Relaxed structures from a DFT study of interstitial H in amorphous In-Ga-Zn oxide (In:Ga:Zn = 2:2:1)

They can include metastable forms and reference structures, such as a clean host or a free molecule. Learned potentials proposed many of the starting structures, and made any amorphous part.

A periodic cell (Ga28HIn28O98Zn14, charge +1), relaxed in r2SCAN:
169
Lattice="12.9777 0 0 0 12.9777 0 0 0 12.9777" pbc="T T T"
O 5.237 5.689 0.098
O 7.758 7.769 0.064
Ga 9.194 10.745 0.05
Ga 6.138 11.046 0.243
Zn 4.888 3.677 0.377
In 3.272 6.438 0.429
O 5.96 12.86 0.447
Zn 2.118 2.431 0.535
In 12.745 10.194 0.492
O 9.418 3.725 0.695
In 10.863 5.179 0.662
Ga 9.535 7.85 0.697
O 1.844 9.987 0.859
O 3.292 0.991 1.035
O 9.07 0.676 1.116
O 4.677 10.161 1.083
O 12.736 12.313 1.117
O 10.051 9.548 1.247
O 7.714 10.856 1.189
In 6.466 6.821 1.448
Ga 0.493 6.905 1.559
O 12.548 8.469 1.752
O 12.419 5.456 1.998
O 9.762 6.518 1.95
In 7.269 0.135 2.15
O 4.574 7.422 2.098
In 9.629 2.328 2.241
O 1.642 3.21 2.246
O 2.111 6.305 2.232
O 4.657 3.569 2.316
O 7.118 5.157 2.526
Zn 3.852 0.214 2.637
O 11.601 2.742 2.624
Ga 4.581 9.185 2.682
Ga 1.973 10.316 2.708
Ga 0.062 3.945 2.787
Zn 8.349 9.799 2.845
O 7.626 2.255 2.954
O 7.376 7.996 3.014
Ga 12.559 12.366 2.981
Ga 6.331 3.62 3.072
O 0.258 10.641 3.181
Ga 3.135 3.266 3.335
O 5.621 0.106 3.396
In 11.479 9.424 3.386
O 10.93 11.691 3.447
O 2.891 8.949 3.498
O 2.926 11.692 3.468
In 8.646 6.145 3.599
O 8.102 11.777 3.713
In 3.234 6.668 3.901
O 0.187 0.695 4.091
O 5.468 9.819 4.116
O 3.395 1.633 4.187
O 9.635 9.19 4.189
O 9.846 1.288 4.368
O 0.023 3.956 4.622
Ga 9.648 12.385 4.558
In 11.771 2.101 4.708
O 9.233 4.299 4.667
O 2.951 4.52 4.655
Zn 6.559 11.386 4.843
O 6.072 3.35 4.908
O 5.006 6.603 5.035
O 12.366 8.271 4.976
Zn 1.801 0.978 5.099
In 6.54 8.094 5.07
In 5.271 1.209 5.179
In 8.225 2.545 5.194
In 3.582 10.983 5.345
O 8.139 6.761 5.487
O 2.351 7.15 5.722
O 7.265 0.922 5.919
Zn 5.227 4.846 5.917
Ga 1.039 8.367 5.855
Zn 9.219 9.868 5.961
O 7.274 9.834 6.105
O 5.241 12.153 6.053
Ga 12.364 4.585 6.24
O 1.607 10.066 6.159
O 9.752 11.731 6.273
Ga 2.311 3.997 6.386
O 2.34 12.566 6.352
O 11.095 5.888 6.521
Ga 11.534 7.679 6.545
O 11.547 2.961 6.605
In 9.088 5.294 6.585
O 1.662 2.251 6.701
O 4.182 9.524 6.723
Zn 3.976 7.417 6.801
O 12.076 12.932 6.974
In 0.607 11.619 7.139
O 0.903 4.953 7.189
O 10.155 8.654 7.198
O 4.815 1.581 7.325
O 8.531 3.349 7.331
O 3.839 4.437 7.264
O 5.88 7.617 7.373
O 0.15 7.841 7.459
H 7.616 3.74 7.554
O 6.431 4.721 7.651
In 6.556 0.312 7.797
In 6.035 9.732 7.83
Ga 10.363 12.592 7.881
In 2.98 0.853 7.979
In 12.601 1.815 8.034
In 2.797 9.738 8.28
O 8.477 6.345 8.389
O 8.554 0.012 8.5
Ga 6.583 6.36 8.467
In 5.112 3.285 8.596
Ga 9.173 8.111 8.606
In 1.173 6.442 8.665
O 2.94 7.578 8.653
O 10.774 1.191 8.89
O 0.964 10.505 8.903
O 1.143 0.541 9.022
O 6.319 11.555 8.968
O 3.408 11.914 8.967
O 7.819 9.261 9.082
In 8.96 2.174 9.194
O 6.757 1.973 9.32
O 10.49 11.224 9.275
O 4.564 9.587 9.489
O 3.188 2.515 9.684
O 12.915 3.012 9.744
In 8.344 11.311 9.859
O 10.135 3.831 9.977
O 9.961 7.472 10.11
O 4.887 4.619 10.202
Zn 9.388 5.576 10.167
O 6.129 7.111 10.18
Zn 4.179 7.808 10.218
Ga 4.822 11.354 10.232
O 1.871 5.229 10.326
O 12.722 6.752 10.27
In 1.718 11.889 10.291
Zn 1.434 2.02 10.391
Ga 3.234 4.077 10.727
Ga 11.38 11.092 10.842
O 4.895 0.159 10.907
Ga 11.527 3.074 10.929
Ga 11.468 7.811 11.075
In 7.266 8.636 11.172
In 6.644 1.088 11.425
O 8.667 2.04 11.39
O 7.995 5.11 11.443
Zn 6.129 5.488 11.362
O 8.943 9.863 11.439
O 12.954 11.948 11.397
Ga 0.482 5.563 11.496
O 11.989 9.497 11.602
O 6.02 10.33 11.554
O 3.252 11.216 11.642
O 8.127 12.521 11.565
O 11.261 1.513 12.043
O 12.181 4.38 12.134
O 3.623 8.079 12.076
O 1.175 1.416 12.18
Ga 9.575 0.599 12.287
Ga 8.145 3.553 12.358
O 10.54 11.868 12.379
Zn 4.013 0.117 12.584
Ga 12.678 0.414 12.577
O 3.095 3.955 12.582
O 10.812 7.013 12.603
O 6.456 2.831 12.674
O 1.173 6.618 12.826
Ga 3.344 9.754 12.761

A periodic cell (Ga28HIn28O98Zn14, charge +1), relaxed in HSE06:
169
Lattice="12.9777 0 0 0 12.9777 0 0 0 12.9777" pbc="T T T"
O 7.737 7.742 0.045
O 5.199 5.699 0.093
Ga 9.196 10.709 0.053
Ga 6.151 11.062 0.238
Zn 4.875 3.682 0.368
Zn 2.118 2.388 0.541
In 3.291 6.527 0.462
In 12.785 10.194 0.477
O 5.97 12.868 0.461
O 9.431 3.723 0.671
In 10.877 5.169 0.656
Ga 9.507 7.808 0.696
O 1.86 10.008 0.877
O 9.06 0.689 1.113
O 3.244 0.919 1.051
O 4.685 10.186 1.085
O 12.722 12.289 1.115
O 7.718 10.861 1.179
O 9.998 9.501 1.255
In 6.464 6.809 1.444
Ga 0.499 6.916 1.561
O 12.566 8.493 1.754
O 9.753 6.476 1.94
O 12.436 5.459 1.978
O 4.596 7.447 2.082
In 7.275 0.138 2.155
In 9.626 2.334 2.219
O 1.643 3.215 2.247
O 2.125 6.356 2.243
O 4.658 3.539 2.31
O 7.1 5.146 2.513
O 11.584 2.766 2.615
Zn 3.859 0.217 2.663
Ga 4.594 9.204 2.679
Ga 1.984 10.32 2.732
Ga 0.064 3.95 2.78
Zn 8.377 9.778 2.827
O 7.644 2.265 2.952
O 7.407 7.961 2.999
Ga 12.564 12.365 2.983
Ga 6.328 3.604 3.063
O 0.276 10.652 3.215
Ga 3.136 3.268 3.337
O 5.637 0.156 3.396
In 11.507 9.433 3.405
O 10.94 11.692 3.447
O 2.914 8.948 3.485
O 2.957 11.673 3.5
In 8.633 6.112 3.582
O 8.105 11.791 3.708
In 3.23 6.687 3.918
O 0.173 0.709 4.086
O 5.527 9.792 4.09
O 3.396 1.644 4.204
O 9.664 9.213 4.188
O 9.85 1.293 4.366
Ga 9.655 12.388 4.547
O 12.975 3.97 4.608
O 2.938 4.532 4.645
In 11.761 2.121 4.685
O 9.219 4.298 4.674
Zn 6.563 11.37 4.836
O 6.074 3.352 4.897
O 5.007 6.622 5.028
In 6.56 8.09 5.046
O 12.372 8.278 4.996
Zn 1.789 0.996 5.11
In 5.276 1.217 5.187
In 8.227 2.547 5.186
In 3.566 11.026 5.392
O 8.136 6.745 5.462
O 2.355 7.182 5.724
O 7.257 0.958 5.941
Zn 5.244 4.859 5.909
Ga 1.034 8.378 5.887
Zn 9.226 9.869 5.962
O 5.247 12.164 6.03
O 7.277 9.816 6.108
Ga 12.378 4.579 6.245
O 1.604 10.073 6.19
O 9.749 11.739 6.262
Ga 2.321 4.001 6.385
O 2.326 12.58 6.37
O 11.098 5.876 6.516
O 11.586 2.944 6.592
In 9.089 5.308 6.576
Ga 11.532 7.667 6.551
O 1.671 2.262 6.703
O 4.184 9.557 6.734
Zn 3.978 7.451 6.797
O 12.077 12.895 7.014
O 3.858 4.42 7.243
O 0.917 4.971 7.181
O 10.151 8.639 7.198
In 0.62 11.62 7.175
O 4.816 1.567 7.337
O 8.536 3.374 7.331
O 5.872 7.626 7.378
O 0.141 7.824 7.471
H 7.626 3.757 7.551
O 6.431 4.731 7.657
In 6.561 0.318 7.802
In 6.043 9.729 7.828
Ga 10.344 12.578 7.882
In 2.971 0.873 7.989
In 12.576 1.788 8.039
In 2.81 9.747 8.296
O 8.473 6.357 8.382
Ga 6.582 6.371 8.465
O 8.54 12.969 8.503
In 5.12 3.285 8.577
Ga 9.176 8.116 8.616
In 1.176 6.443 8.678
O 2.925 7.595 8.66
O 10.736 1.195 8.852
O 0.987 10.5 8.919
O 1.135 0.528 9.018
O 6.311 11.553 8.951
O 3.4 11.932 8.976
O 7.817 9.256 9.091
In 8.952 2.179 9.19
O 6.767 1.978 9.307
O 10.474 11.226 9.294
O 4.567 9.601 9.486
O 3.169 2.501 9.653
O 12.888 2.979 9.737
In 8.33 11.313 9.864
O 10.123 3.821 9.994
O 10 7.456 10.085
O 4.887 4.585 10.194
Zn 9.374 5.573 10.161
O 6.118 7.113 10.181
Zn 4.172 7.829 10.222
Ga 4.821 11.372 10.221
O 1.873 5.207 10.321
O 12.761 6.766 10.3
In 1.713 11.892 10.294
Zn 1.417 2.011 10.389
Ga 3.236 4.046 10.713
O 4.913 0.159 10.922
Ga 11.52 3.069 10.935
Ga 11.365 11.081 10.855
Ga 11.476 7.798 11.086
In 7.237 8.645 11.175
In 6.646 1.104 11.415
O 8.662 2.036 11.385
O 7.978 5.104 11.431
Zn 6.11 5.481 11.356
O 8.912 9.859 11.436
O 12.947 11.925 11.4
Ga 0.508 5.557 11.508
O 8.11 12.533 11.547
O 11.971 9.49 11.627
O 6.005 10.333 11.56
O 3.24 11.235 11.639
O 11.249 1.492 12.033
O 12.188 4.383 12.124
O 3.609 8.121 12.079
O 1.149 1.397 12.174
Ga 9.556 0.588 12.286
Ga 8.149 3.552 12.343
O 10.515 11.854 12.38
O 3.1 3.849 12.543
Zn 4.027 0.1 12.601
Ga 12.663 0.394 12.572
O 10.797 6.996 12.6
O 6.457 2.842 12.655
O 1.202 6.603 12.842
Ga 3.355 9.794 12.769

A periodic cell (Ga28In28O98Zn14), relaxed in r2SCAN:
168
Lattice="12.9777 0 0 0 12.9777 0 0 0 12.9777" pbc="T T T"
O 5.253 5.697 0.109
O 7.79 7.801 0.101
Ga 9.212 10.767 0.061
Ga 6.145 11.031 0.28
Zn 4.904 3.68 0.405
Zn 2.129 2.439 0.547
In 3.297 6.456 0.457
O 5.967 12.838 0.493
In 12.637 10.14 0.573
O 9.412 3.74 0.727
In 10.855 5.194 0.679
Ga 9.573 7.884 0.726
O 1.789 9.985 0.872
O 9.062 0.703 1.136
O 3.313 1.013 1.068
O 4.658 10.168 1.109
O 12.705 12.289 1.139
O 10.203 9.589 1.18
O 7.737 10.799 1.203
In 6.493 6.822 1.472
Ga 0.507 6.865 1.592
O 12.564 8.414 1.836
O 12.418 5.427 2.014
O 9.765 6.548 1.983
O 4.589 7.423 2.104
In 7.254 0.167 2.178
In 9.599 2.358 2.3
O 1.639 3.211 2.262
O 4.664 3.585 2.344
O 2.131 6.284 2.257
O 11.598 2.702 2.641
O 7.119 5.162 2.558
Zn 3.827 0.202 2.668
Ga 4.581 9.179 2.703
Ga 1.947 10.296 2.717
Ga 0.044 3.914 2.812
Zn 8.27 9.816 2.915
O 7.591 2.234 2.969
Ga 12.543 12.352 3.005
Ga 6.341 3.625 3.122
O 7.377 7.99 3.051
O 0.234 10.619 3.206
O 5.597 0.072 3.424
Ga 3.134 3.276 3.352
In 11.467 9.398 3.446
O 2.887 8.941 3.504
O 2.886 11.682 3.484
O 10.921 11.671 3.484
In 8.669 6.117 3.652
O 8.084 11.775 3.718
In 3.207 6.679 3.942
O 0.188 0.675 4.116
O 5.481 9.813 4.125
O 3.381 1.634 4.195
O 9.601 9.195 4.199
O 9.839 1.27 4.379
O 12.957 3.965 4.642
O 9.185 4.265 4.628
Ga 9.63 12.377 4.577
In 11.764 2.078 4.735
O 2.931 4.53 4.673
O 6.051 3.338 4.946
Zn 6.523 11.422 4.857
O 12.313 8.217 5.021
Zn 1.793 0.989 5.134
O 4.978 6.638 5.064
In 6.55 8.092 5.106
In 5.256 1.214 5.19
In 8.247 2.505 5.306
In 3.534 10.998 5.37
O 8.118 6.726 5.537
O 2.318 7.175 5.76
O 7.245 0.829 5.88
Zn 5.245 4.883 5.927
Ga 0.971 8.356 5.923
Zn 9.213 9.872 5.99
O 7.266 9.861 6.119
O 5.19 12.149 6.077
O 1.548 10.06 6.197
Ga 12.304 4.575 6.274
O 9.749 11.73 6.292
Ga 2.311 4.011 6.413
O 2.326 12.572 6.391
O 11.614 2.903 6.634
O 10.97 5.813 6.56
Ga 11.458 7.582 6.574
O 1.705 2.259 6.72
In 8.86 5.154 6.697
O 4.147 9.55 6.744
Zn 3.959 7.45 6.82
O 12.059 12.93 7.006
O 0.877 4.953 7.195
O 10.143 8.658 7.216
In 0.6 11.637 7.195
O 4.841 1.604 7.331
O 8.738 3.175 7.25
O 3.849 4.457 7.281
O 5.861 7.686 7.393
O 0.078 7.788 7.499
O 6.473 4.845 7.581
In 6.575 0.328 7.8
In 6.019 9.783 7.838
Ga 10.357 12.594 7.914
In 2.998 0.896 8.013
In 12.589 1.798 8.099
In 2.787 9.759 8.316
O 8.557 0.007 8.509
In 5.252 3.343 8.524
Ga 6.559 6.428 8.492
O 8.449 6.39 8.468
Ga 9.171 8.136 8.637
In 1.172 6.425 8.684
O 2.922 7.596 8.681
O 1.144 0.544 9.03
O 10.782 1.163 8.98
O 0.963 10.515 8.953
O 6.311 11.583 8.992
O 3.407 11.944 9.003
In 8.982 2.247 9.115
O 7.808 9.282 9.108
O 6.77 1.98 9.321
O 10.487 11.205 9.285
O 4.555 9.612 9.511
O 3.182 2.488 9.693
O 12.921 3.014 9.792
In 8.344 11.329 9.882
O 10.15 3.869 10.008
O 9.994 7.501 10.127
O 4.933 4.596 10.18
Zn 9.388 5.606 10.187
O 6.1 7.138 10.22
Zn 4.162 7.84 10.249
O 1.902 5.219 10.342
O 12.756 6.751 10.31
Ga 4.821 11.374 10.264
In 1.723 11.915 10.33
Zn 1.44 2.017 10.432
Ga 3.276 4.05 10.703
Ga 11.389 11.109 10.848
O 4.911 0.17 10.947
Ga 11.519 3.082 10.963
Ga 11.499 7.821 11.092
In 7.271 8.651 11.2
In 6.665 1.124 11.389
O 8.681 2.069 11.375
Zn 6.135 5.486 11.367
O 12.933 12.007 11.371
O 8.006 5.142 11.486
Ga 0.512 5.544 11.52
O 8.944 9.881 11.455
O 12.014 9.514 11.61
O 6.021 10.337 11.582
O 8.118 12.541 11.588
O 3.252 11.236 11.677
O 11.258 1.543 12.099
O 3.604 8.104 12.103
O 1.172 1.403 12.219
O 12.189 4.389 12.164
Ga 9.566 0.634 12.302
Ga 8.16 3.563 12.367
O 10.535 11.902 12.371
Zn 4.054 0.137 12.63
Ga 12.659 0.411 12.609
O 3.129 3.927 12.566
O 10.839 7.032 12.628
O 6.466 2.839 12.675
Ga 3.308 9.775 12.796
O 1.196 6.594 12.859

A periodic cell (Ga28HIn28O98Zn14, charge -1), relaxed in r2SCAN:
169
Lattice="12.9777 0 0 0 12.9777 0 0 0 12.9777" pbc="T T T"
O 5.15 5.605 0.099
O 7.726 7.792 0.088
Ga 9.184 10.766 0.069
Ga 6.103 11.181 0.245
In 3.194 6.535 0.346
O 5.968 0.007 0.513
Zn 5.052 3.628 0.469
O 9.523 3.762 0.647
In 10.93 5.238 0.615
In 12.652 10.075 0.629
Zn 2.143 2.088 0.651
Ga 9.534 7.874 0.68
O 1.807 9.933 0.913
O 2.959 0.396 1.105
O 9.103 0.8 1.143
O 10.171 9.57 1.134
O 4.64 10.265 1.059
O 12.653 12.243 1.109
O 7.686 10.847 1.185
In 6.464 6.72 1.434
Ga 0.464 6.908 1.689
O 9.839 6.543 1.917
O 12.438 8.399 1.926
O 12.461 5.379 1.996
O 4.608 7.459 2.026
In 7.323 0.175 2.173
O 1.714 3.19 2.166
O 2.143 6.357 2.22
In 9.594 2.514 2.341
O 4.69 3.487 2.36
O 7.154 5.011 2.394
O 11.69 2.526 2.493
Ga 4.701 9.217 2.606
Zn 3.899 0.123 2.662
Ga 0.055 3.797 2.679
Ga 2.021 10.326 2.736
Zn 8.038 9.776 2.941
O 7.565 2.155 2.998
O 7.492 7.718 3.02
Ga 12.586 12.313 2.978
Ga 6.361 3.557 3.118
O 0.271 10.576 3.164
Ga 3.141 3.281 3.34
O 5.627 0.055 3.432
In 8.73 5.915 3.523
O 3.087 9.046 3.54
In 11.386 9.424 3.48
O 10.977 11.625 3.542
O 2.857 11.72 3.587
O 5.994 9.77 3.737
O 8.101 11.819 3.727
In 3.256 6.741 3.887
O 0.229 0.625 4.097
O 9.402 3.962 4.084
O 3.414 1.65 4.194
O 9.484 9.23 4.177
O 9.87 1.215 4.401
O 12.948 3.886 4.508
In 11.78 2.029 4.641
O 2.936 4.583 4.593
Ga 9.649 12.351 4.585
Zn 6.485 11.441 4.792
O 6.141 3.397 4.962
O 5.018 6.681 5.027
In 6.69 8.001 5.039
O 12.274 8.251 5.049
Zn 1.812 1.012 5.109
In 5.287 1.238 5.184
In 8.323 2.512 5.25
O 8.08 6.411 5.433
In 3.43 11.082 5.462
O 2.338 7.252 5.689
O 7.252 0.895 5.913
Zn 5.343 4.944 5.919
Ga 0.943 8.359 5.946
Zn 9.185 9.892 5.979
O 5.184 12.15 6.041
Ga 12.281 4.553 6.111
O 7.238 9.796 6.082
O 1.51 10.07 6.241
Ga 2.329 4.053 6.333
O 9.714 11.723 6.318
O 2.26 12.613 6.42
O 11.623 2.888 6.54
O 10.918 5.776 6.453
Ga 11.435 7.544 6.578
O 1.733 2.301 6.677
O 4.158 9.585 6.695
Zn 3.974 7.505 6.773
O 0.858 5.028 6.928
In 8.823 5.224 6.916
O 12.018 12.935 6.989
O 10.073 8.604 7.148
O 8.811 3.223 7.179
O 3.893 4.491 7.181
In 0.552 11.656 7.238
O 4.83 1.621 7.322
O 5.878 7.689 7.376
O 0.058 7.734 7.505
O 6.506 4.891 7.662
In 6.575 0.375 7.818
In 6.024 9.802 7.803
Ga 10.334 12.606 7.923
In 2.97 0.942 8.007
In 12.57 1.833 8.047
In 2.789 9.792 8.311
O 8.55 0.039 8.536
In 5.191 3.385 8.508
In 1.217 6.343 8.598
Ga 6.54 6.493 8.556
O 8.43 6.499 8.576
O 2.929 7.657 8.614
Ga 9.229 8.235 8.699
O 10.77 1.21 8.93
O 1.098 0.56 8.994
O 0.949 10.518 8.959
O 6.3 11.608 8.96
O 3.389 11.979 8.963
In 8.991 2.293 9.102
O 7.802 9.3 9.136
O 6.778 2.045 9.287
O 10.45 11.199 9.295
H 1.99 5.061 9.507
O 4.592 9.636 9.464
O 3.103 2.531 9.605
O 12.912 3.066 9.734
O 10.333 7.495 9.917
In 8.305 11.365 9.912
O 10.162 3.94 10.019
Zn 4.109 7.882 10.208
Ga 4.783 11.409 10.247
O 4.949 4.471 10.272
Zn 9.493 5.727 10.279
O 6.032 7.147 10.265
In 1.689 11.945 10.32
Zn 1.388 2.036 10.408
O 0.014 6.683 10.384
O 4.934 0.193 10.94
Ga 11.36 11.079 10.864
Ga 11.549 3.13 10.955
Ga 3.454 3.72 11.006
Ga 11.7 7.777 11.097
In 7.165 8.706 11.231
O 8.723 2.087 11.301
O 12.877 12.036 11.309
In 6.675 1.202 11.373
Zn 6.136 5.466 11.384
O 8.031 5.208 11.464
O 8.896 9.874 11.459
O 3.202 11.149 11.525
O 12.046 9.509 11.64
O 6.002 10.432 11.566
O 8.083 12.583 11.611
Ga 0.685 5.569 11.702
O 2.424 4.983 11.918
O 11.249 1.56 12.047
O 3.625 8.164 12.068
O 1.094 1.403 12.177
O 12.27 4.407 12.157
Ga 9.56 0.671 12.313
Ga 8.275 3.607 12.301
O 10.488 11.909 12.354
O 3.735 2.608 12.474
O 10.717 7.008 12.478
Ga 12.602 0.39 12.589
Zn 4.094 0.475 12.616
O 6.64 2.871 12.701
Ga 3.285 9.833 12.771
O 0.968 6.958 12.908

A periodic cell (Ga28HIn28O98Zn14, charge -1), relaxed in HSE06:
169
Lattice="12.9777 0 0 0 12.9777 0 0 0 12.9777" pbc="T T T"
O 5.141 5.6 0.096
O 7.708 7.762 0.078
Ga 9.187 10.733 0.085
Ga 6.112 11.188 0.237
In 3.194 6.531 0.333
O 5.973 0.001 0.537
Zn 5.061 3.623 0.473
O 9.527 3.763 0.635
In 10.938 5.228 0.613
In 12.724 10.094 0.619
Zn 2.14 2.081 0.664
Ga 9.505 7.837 0.697
O 1.841 9.955 0.92
O 4.658 10.258 1.049
O 2.979 0.409 1.123
O 9.093 0.817 1.142
O 12.655 12.236 1.109
O 10.091 9.525 1.184
O 7.685 10.86 1.178
In 6.458 6.707 1.433
Ga 0.471 6.923 1.671
O 9.834 6.502 1.92
O 12.458 8.43 1.906
O 12.48 5.389 1.971
O 4.625 7.454 2.02
In 7.327 0.179 2.176
O 1.712 3.192 2.185
O 2.153 6.389 2.208
In 9.586 2.523 2.33
O 4.697 3.467 2.364
O 7.137 5.005 2.393
O 11.676 2.559 2.495
Ga 4.719 9.211 2.593
Zn 3.904 0.124 2.689
Ga 0.058 3.816 2.682
Ga 2.042 10.324 2.753
Zn 8.074 9.774 2.921
O 7.572 2.154 2.993
O 7.504 7.7 3.008
Ga 12.596 12.312 2.983
Ga 6.363 3.545 3.122
O 0.293 10.585 3.164
Ga 3.15 3.281 3.346
O 5.644 0.074 3.447
In 8.715 5.893 3.512
O 3.105 9.03 3.511
In 11.395 9.431 3.464
O 10.994 11.622 3.543
O 2.89 11.698 3.613
O 6.018 9.759 3.716
O 8.113 11.832 3.719
In 3.261 6.751 3.879
O 0.218 0.639 4.097
O 9.381 3.95 4.073
O 3.424 1.655 4.208
O 9.507 9.239 4.175
O 9.88 1.215 4.414
O 12.921 3.907 4.502
In 11.774 2.051 4.623
O 2.942 4.591 4.588
Ga 9.661 12.349 4.578
Zn 6.476 11.44 4.758
O 6.144 3.397 4.96
O 5.022 6.698 5.019
In 6.701 7.998 5.009
O 12.279 8.265 5.038
Zn 1.807 1.03 5.12
In 5.292 1.245 5.197
In 8.33 2.509 5.251
O 8.081 6.402 5.419
In 3.432 11.117 5.502
O 2.342 7.278 5.666
O 7.243 0.928 5.934
Zn 5.359 4.958 5.916
Ga 0.944 8.373 5.937
Zn 9.179 9.88 5.977
O 5.199 12.16 6.032
Ga 12.303 4.546 6.13
O 7.23 9.762 6.083
O 1.511 10.079 6.242
Ga 2.35 4.063 6.337
O 9.716 11.713 6.305
O 2.25 12.626 6.436
O 11.675 2.866 6.537
O 10.935 5.773 6.452
Ga 11.437 7.545 6.556
O 1.772 2.314 6.671
O 4.153 9.611 6.712
Zn 3.966 7.528 6.764
O 0.88 5.043 6.923
In 8.836 5.239 6.902
O 12.015 12.888 7.04
O 8.831 3.247 7.163
O 3.915 4.487 7.177
O 10.079 8.593 7.153
In 0.566 11.646 7.249
O 4.83 1.612 7.345
O 5.857 7.688 7.393
O 0.054 7.738 7.484
O 6.514 4.896 7.668
In 6.57 0.359 7.815
In 6.028 9.788 7.806
Ga 10.309 12.571 7.927
In 2.958 0.963 8.02
In 12.528 1.789 8.069
In 2.799 9.791 8.325
In 5.211 3.389 8.493
O 8.527 12.969 8.528
In 1.197 6.37 8.597
Ga 6.549 6.5 8.552
O 8.438 6.502 8.557
O 2.913 7.664 8.616
Ga 9.232 8.236 8.703
O 10.717 1.195 8.901
O 1.093 0.556 9.001
O 0.97 10.513 8.958
O 6.285 11.596 8.951
O 3.381 11.997 8.972
In 8.983 2.305 9.085
O 7.801 9.293 9.143
O 6.798 2.043 9.264
O 10.436 11.192 9.324
H 1.897 5.068 9.527
O 4.587 9.64 9.465
O 3.074 2.532 9.623
O 12.871 3.025 9.73
In 8.288 11.358 9.921
O 10.151 3.933 10.013
O 10.3 7.507 9.953
Zn 4.112 7.886 10.207
Ga 4.776 11.417 10.244
O 4.958 4.439 10.264
Zn 9.477 5.72 10.272
O 6.039 7.145 10.263
In 1.684 11.937 10.315
Zn 1.362 2.032 10.418
O 12.975 6.718 10.39
Ga 11.344 11.081 10.89
O 4.957 0.188 10.959
Ga 11.53 3.128 10.961
Ga 3.46 3.712 11.007
Ga 11.675 7.783 11.122
In 7.157 8.705 11.238
In 6.689 1.213 11.336
O 8.728 2.088 11.29
O 12.876 12.025 11.316
Zn 6.129 5.46 11.379
O 8.023 5.193 11.456
O 8.869 9.878 11.467
O 3.192 11.139 11.511
O 5.996 10.424 11.567
O 8.073 12.599 11.591
Ga 0.686 5.58 11.677
O 12.023 9.514 11.679
O 2.427 4.993 11.892
O 11.237 1.543 12.039
O 12.264 4.421 12.133
O 3.618 8.161 12.07
O 1.071 1.414 12.195
Ga 9.544 0.665 12.315
Ga 8.277 3.599 12.293
O 10.468 11.899 12.372
O 3.727 2.619 12.483
O 10.712 7.001 12.501
Ga 12.595 0.386 12.588
Zn 4.133 0.511 12.645
O 6.637 2.864 12.671
Ga 3.308 9.837 12.765
O 0.981 6.951 12.898
